Relaxed structures: YSc0.25Lu0.75O3/LaAl0.5Sc0.5O3 on LaAl0.5Sc0.5O3(001)

Each layer is strained to the substrate's lattice, and an alloy is one ordered cell. In a superlattice, the layers' middles were held while the interfaces relaxed.

Bulk YSc0.25Lu0.75O3, strained in its (001) plane, started from a⁻a⁻c⁺ tilts (YSc0.25Lu0.75O3), relaxed in r2SCAN:
{"group": "P-1", "cell": {"a": 5.548, "b": 5.548, "c": 8.412, "alpha": 90.31, "beta": 90.49, "gamma": 90.0}, "sites": [["Lu", "1b", 0, 0, 0.5], ["Lu", "1e", 0.5, 0.5, 0], ["Lu", "1h", 0.5, 0.5, 0.5], ["O", "2i", 0.1434, 0.9345, 0.7549], ["O", "2i", 0.1879, 0.7008, 0.0717], ["O", "2i", 0.1956, 0.6967, 0.4108], ["O", "2i", 0.2951, 0.1928, 0.0741], ["O", "2i", 0.3031, 0.1961, 0.4121], ["O", "2i", 0.3595, 0.4335, 0.7503], ["Sc", "1a", 0, 0, 0], ["Y", "2i", 0.0235, 0.4434, 0.2414], ["Y", "2i", 0.4714, 0.9456, 0.2443]]}

Bulk YSc0.25Lu0.75O3, strained in its (001) plane, started from a⁻a⁻c⁻ tilts (YSc0.25Lu0.75O3), relaxed in r2SCAN:
{"group": "P-1", "cell": {"a": 5.548, "b": 5.548, "c": 8.625, "alpha": 90.07, "beta": 91.52, "gamma": 90.0}, "sites": [["Lu", "1b", 0, 0, 0.5], ["Lu", "1e", 0.5, 0.5, 0], ["Lu", "1h", 0.5, 0.5, 0.5], ["O", "2i", 0.0098, 0.1163, 0.7569], ["O", "2i", 0.1661, 0.3346, 0.4603], ["O", "2i", 0.1916, 0.7094, 0.92], ["O", "2i", 0.3092, 0.8036, 0.5895], ["O", "2i", 0.3188, 0.1677, 0.0377], ["O", "2i", 0.4815, 0.3861, 0.7495], ["Sc", "1a", 0, 0, 0], ["Y", "2i", 0.0594, 0.5031, 0.7197], ["Y", "2i", 0.4379, 0.0003, 0.7899]]}

Bulk LaAl0.5Sc0.5O3, strained in its (001) plane, started from a⁻a⁻c⁻ tilts (LaAl0.5Sc0.5O3), relaxed in r2SCAN:
{"group": "P-1", "cell": {"a": 5.523, "b": 5.525, "c": 5.548, "alpha": 60.42, "beta": 60.41, "gamma": 60.29}, "sites": [["Al", "1a", 0, 0, 0], ["La", "2i", 0.2504, 0.2556, 0.2415], ["O", "2i", 0.1932, 0.2859, 0.7984], ["O", "2i", 0.2382, 0.8383, 0.6825], ["O", "2i", 0.2887, 0.726, 0.1904], ["Sc", "1h", 0.5, 0.5, 0.5]]}

A superlattice of the two layers (6 Al, 11 La, 10 Lu, 72 O, 8 Sc and 13 Y atoms), relaxed in r2SCAN:
120
Lattice="5.548 0 0 0 5.548 0 0.3384 -0.1497 48.9297" pbc="T T T"
O 3.963 1.023 0.307
O 4.539 3.963 0.304
O 0.446 0.105 1.839
La 5.527 2.591 1.957
O 2.369 2.84 2.033
La 2.816 5.401 1.991
O 3.971 1.274 3.619
O 4.267 3.944 3.619
Al 2.795 2.763 3.924
Sc 5.573 5.53 3.911
O 1.335 1.57 4.233
O 1.616 4.244 4.236
O 3.212 2.702 5.805
La 2.771 0.122 5.882
La 0.065 2.893 5.89
O 5.173 5.479 5.964
O 1.213 1.486 7.543
O 1.507 4.364 7.545
Al 5.587 0 7.851
Sc 2.813 2.774 7.851
O 4.118 1.184 8.158
O 4.412 4.062 8.16
O 0.455 0.065 9.732
La 5.561 2.647 9.807
La 2.857 5.421 9.821
O 2.415 2.839 9.896
O 4.006 1.288 11.468
O 4.301 3.958 11.47
Sc 5.606 0 11.777
Al 2.832 2.774 11.777
O 1.363 1.59 12.083
O 1.658 4.26 12.085
La 2.807 0.127 13.733
O 3.249 2.709 13.657
La 0.103 2.901 13.746
O 5.209 5.483 13.822
O 1.252 1.476 15.402
O 1.54 4.354 15.394
Al 5.621 -0.011 15.704
Sc 2.848 2.766 15.706
O 4.153 1.177 16.008
O 4.447 4.052 16.004
O 0.487 0.049 17.595
La 5.594 2.62 17.643
La 2.888 5.393 17.674
O 2.444 2.856 17.766
O 4.006 1.233 19.301
O 4.396 3.893 19.312
Sc 5.634 0.004 19.648
Al 2.885 2.777 19.655
O 1.379 1.611 19.956
O 1.794 4.345 20
Y 2.853 0.267 21.457
O 3.329 2.529 21.531
La 5.682 2.989 21.572
O 5.034 5.421 21.659
O 1.904 4.632 23.056
O 1.064 1.781 23.258
Sc 0.214 0.007 23.742
Lu 2.852 2.797 23.718
O 4.643 3.916 24.229
O 4.079 1.12 24.283
Y 5.555 2.46 25.673
Y 3.112 5.267 25.701
O 0.963 0.361 25.764
O 2.13 3.172 25.786
O 4.044 1.103 27.123
O 4.6 3.884 27.092
Lu 5.713 -0.015 27.89
Lu 2.94 2.768 27.883
O 1.271 1.651 28.649
O 1.832 4.423 28.654
Y 2.79 0.266 30.049
O 3.738 2.368 29.997
O 4.926 5.145 30.036
Y 0.318 3.05 30.072
O 1.233 1.605 31.503
O 1.827 4.424 31.482
Sc 5.744 -0.058 32.106
Lu 2.97 2.716 32.106
O 4.112 1.009 32.729
O 4.706 3.827 32.709
Y 5.63 2.391 34.136
O 1.009 0.295 34.167
O 2.208 3.074 34.206
Y 3.145 5.177 34.161
O 4.091 1.011 35.572
O 4.688 3.789 35.562
Lu 5.779 -0.081 36.312
Lu 3.005 2.693 36.312
O 1.323 1.598 37.062
O 1.919 4.376 37.051
O 3.803 2.313 38.417
Y 2.865 0.209 38.463
Y 0.38 2.996 38.487
O 5.002 5.092 38.456
O 1.309 1.559 39.912
O 1.893 4.38 39.894
Sc 5.821 -0.095 40.528
Lu 3.035 2.678 40.524
O 4.764 3.801 41.141
O 4.194 0.982 41.153
O 1.097 0.271 42.602
Y 5.679 2.357 42.569
O 2.261 3.048 42.624
Y 3.235 5.144 42.585
O 4.184 0.993 43.986
O 4.739 3.77 43.999
Lu 3.039 2.65 44.716
Lu 0.315 -0.112 44.758
O 1.394 1.556 45.549
O 1.99 4.331 45.537
O 3.846 2.292 46.776
O 5.123 5.108 46.907
Y 2.937 0.161 46.951
Y 0.413 2.962 46.971
O 1.339 1.417 48.433
O 1.832 4.355 48.423
Al 5.812 -0.14 48.808
Lu 3.14 2.655 48.81
